Relaxed structures from a DFT study of F on N's site next to Mg on Ga's site in GaN (P63mc)

They can include metastable forms, forms that only their symmetry keeps from distorting, and reference structures, such as a clean host or a free molecule. Many lattices were held, and may come from another functional. Learned potentials proposed many of the starting structures, and made any amorphous part.

A supercell with the defect (1 F, 77 Ga, 1 Mg and 77 N atoms, charge +1), relaxed in r2SCAN:
156
Lattice="11.1438 -2.7574 5.1846 -1.592 -8.2721 10.3692 6.3679 -5.5148 -10.3692" pbc="T T T"
N 7.963 -6.426 -8.408
Ga 6.368 -7.35 -7.785
N 6.364 -7.352 -5.83
N 9.559 -7.355 -5.83
N 12.735 -7.346 -5.818
N 4.768 -4.589 -5.83
Ga 6.371 -9.189 -5.188
Ga 7.963 -6.457 -5.23
Ga 4.774 -6.429 -5.192
Ga 11.148 -6.432 -5.193
N 6.366 -9.188 -3.233
N 9.548 -9.187 -3.232
N 12.736 -9.187 -3.239
N 15.922 -9.185 -3.229
N 4.774 -6.435 -3.246
N 7.958 -6.444 -3.236
N 11.14 -6.428 -3.233
N 3.174 -3.667 -3.245
N 6.345 -3.658 -3.224
Ga 7.952 -4.586 -2.913
Ga 4.768 -10.105 -2.598
Ga 7.957 -10.108 -2.595
Ga 11.148 -10.107 -2.602
Ga 14.327 -10.102 -2.598
Ga 6.349 -7.355 -2.608
Ga 9.562 -7.358 -2.609
Ga 12.737 -7.354 -2.602
Ga 15.917 -7.347 -2.6
Ga 4.742 -4.606 -2.583
N 4.719 -4.639 -0.673
N 6.366 -12.862 -0.638
N 4.767 -10.114 -0.644
N 7.956 -10.098 -0.639
N 11.154 -10.105 -0.648
N 14.33 -10.096 -0.646
N 3.172 -7.368 -0.644
N 6.354 -7.346 -0.649
N 9.561 -7.346 -0.649
N 12.729 -7.345 -0.647
F 7.991 -4.609 -0.634
N 11.15 -4.598 -0.648
N 3.189 -1.834 -0.64
Ga 4.775 -11.952 0.004
Ga 7.955 -11.943 0.002
Ga 11.148 -11.947 -0.007
Ga 14.33 -11.929 -0.001
Ga 6.348 -9.215 -0.001
Ga 9.569 -9.22 -0.003
Ga 12.742 -9.183 -0.002
Ga 4.741 -6.421 0.001
Ga 11.156 -6.436 0.013
Ga 14.321 -6.428 -0.006
Ga 3.186 -3.686 -0.012
Mg 6.307 -3.636 0
Ga 1.604 -0.914 0.005
Ga 7.957 -6.674 0.083
N 9.556 -14.702 1.948
N 11.144 -11.941 1.947
N 3.181 -9.187 1.948
N 6.367 -9.181 1.948
N 9.554 -9.181 1.946
N 12.735 -9.184 1.949
N 1.588 -6.429 1.948
N 3.185 -3.676 1.948
N 4.778 -11.942 1.958
N 7.958 -11.94 1.96
N 14.326 -11.943 1.95
N 4.769 -6.431 1.952
N 7.961 -6.43 1.959
N 11.141 -6.427 1.955
N 6.379 -3.681 2.005
N 9.555 -3.674 1.961
Ga 6.368 -12.862 2.595
Ga 9.557 -12.868 2.579
Ga 12.732 -12.861 2.59
Ga 4.77 -10.101 2.586
Ga 7.961 -10.099 2.583
Ga 11.147 -10.108 2.59
Ga 14.323 -10.108 2.59
Ga 9.567 -7.354 2.615
Ga 12.739 -7.35 2.597
Ga 3.176 -7.348 2.589
Ga 6.341 -7.348 2.606
Ga 1.596 -4.59 2.587
Ga 4.786 -4.584 2.592
Ga 7.939 -4.58 2.609
Ga 11.162 -4.6 2.616
Ga 3.193 -1.84 2.578
Ga 6.368 -1.849 2.59
N 9.558 -12.865 4.539
N 12.732 -12.869 4.543
N 1.598 -10.108 4.534
N 4.777 -10.095 4.539
N 7.963 -10.094 4.537
N 11.14 -10.107 4.542
N 3.179 -7.347 4.541
N 6.367 -7.343 4.545
N 12.72 -7.349 4.543
N 1.59 -4.591 4.543
N 14.326 -15.622 4.551
N 6.365 -12.859 4.573
N 9.549 -7.347 4.552
N 4.772 -4.598 4.552
N 7.973 -4.596 4.553
N 11.149 -4.588 4.554
Ga 7.985 -11.928 5.14
Ga 12.728 -14.704 5.185
Ga 14.318 -11.951 5.181
Ga 4.746 -11.926 5.156
Ga 11.15 -11.944 5.178
Ga 3.184 -9.179 5.182
Ga 6.37 -9.178 5.178
Ga 9.557 -9.184 5.186
Ga 12.733 -9.186 5.179
Ga 1.593 -6.426 5.182
Ga 4.769 -6.43 5.187
Ga 7.958 -6.428 5.192
Ga 11.145 -6.43 5.19
Ga 3.186 -3.681 5.179
Ga 6.367 -3.675 5.171
Ga 9.556 -3.672 5.192
N 12.733 -14.701 7.137
N 7.972 -11.934 7.134
N 11.141 -11.943 7.134
N 3.176 -9.18 7.126
N 6.373 -9.18 7.124
N 9.551 -9.186 7.138
N 1.587 -6.428 7.134
N 4.774 -6.432 7.138
N 7.96 -6.427 7.139
N 11.144 -6.43 7.138
Ga 9.564 -12.869 7.762
Ga 12.737 -12.864 7.767
Ga 1.598 -10.107 7.78
Ga 4.772 -10.066 7.788
Ga 7.955 -10.085 7.763
Ga 11.146 -10.103 7.77
Ga 0.001 -7.347 7.779
Ga 3.18 -7.344 7.779
Ga 6.369 -7.342 7.779
Ga 9.552 -7.342 7.771
N 7.954 -10.095 9.721
N 11.14 -10.106 9.727
N 4.791 -10.03 9.698
N 3.176 -7.33 9.73
N 6.383 -7.33 9.728
N 9.551 -7.339 9.725
Ga 11.183 -11.937 10.371
Ga 3.198 -9.178 10.359
Ga 6.347 -9.163 10.372
Ga 9.569 -9.157 10.369
Ga 8.175 -11.817 10.456
N 11.142 -11.944 12.319
N 6.368 -9.183 12.323
N 9.549 -9.19 12.318
Ga 7.95 -10.083 12.979
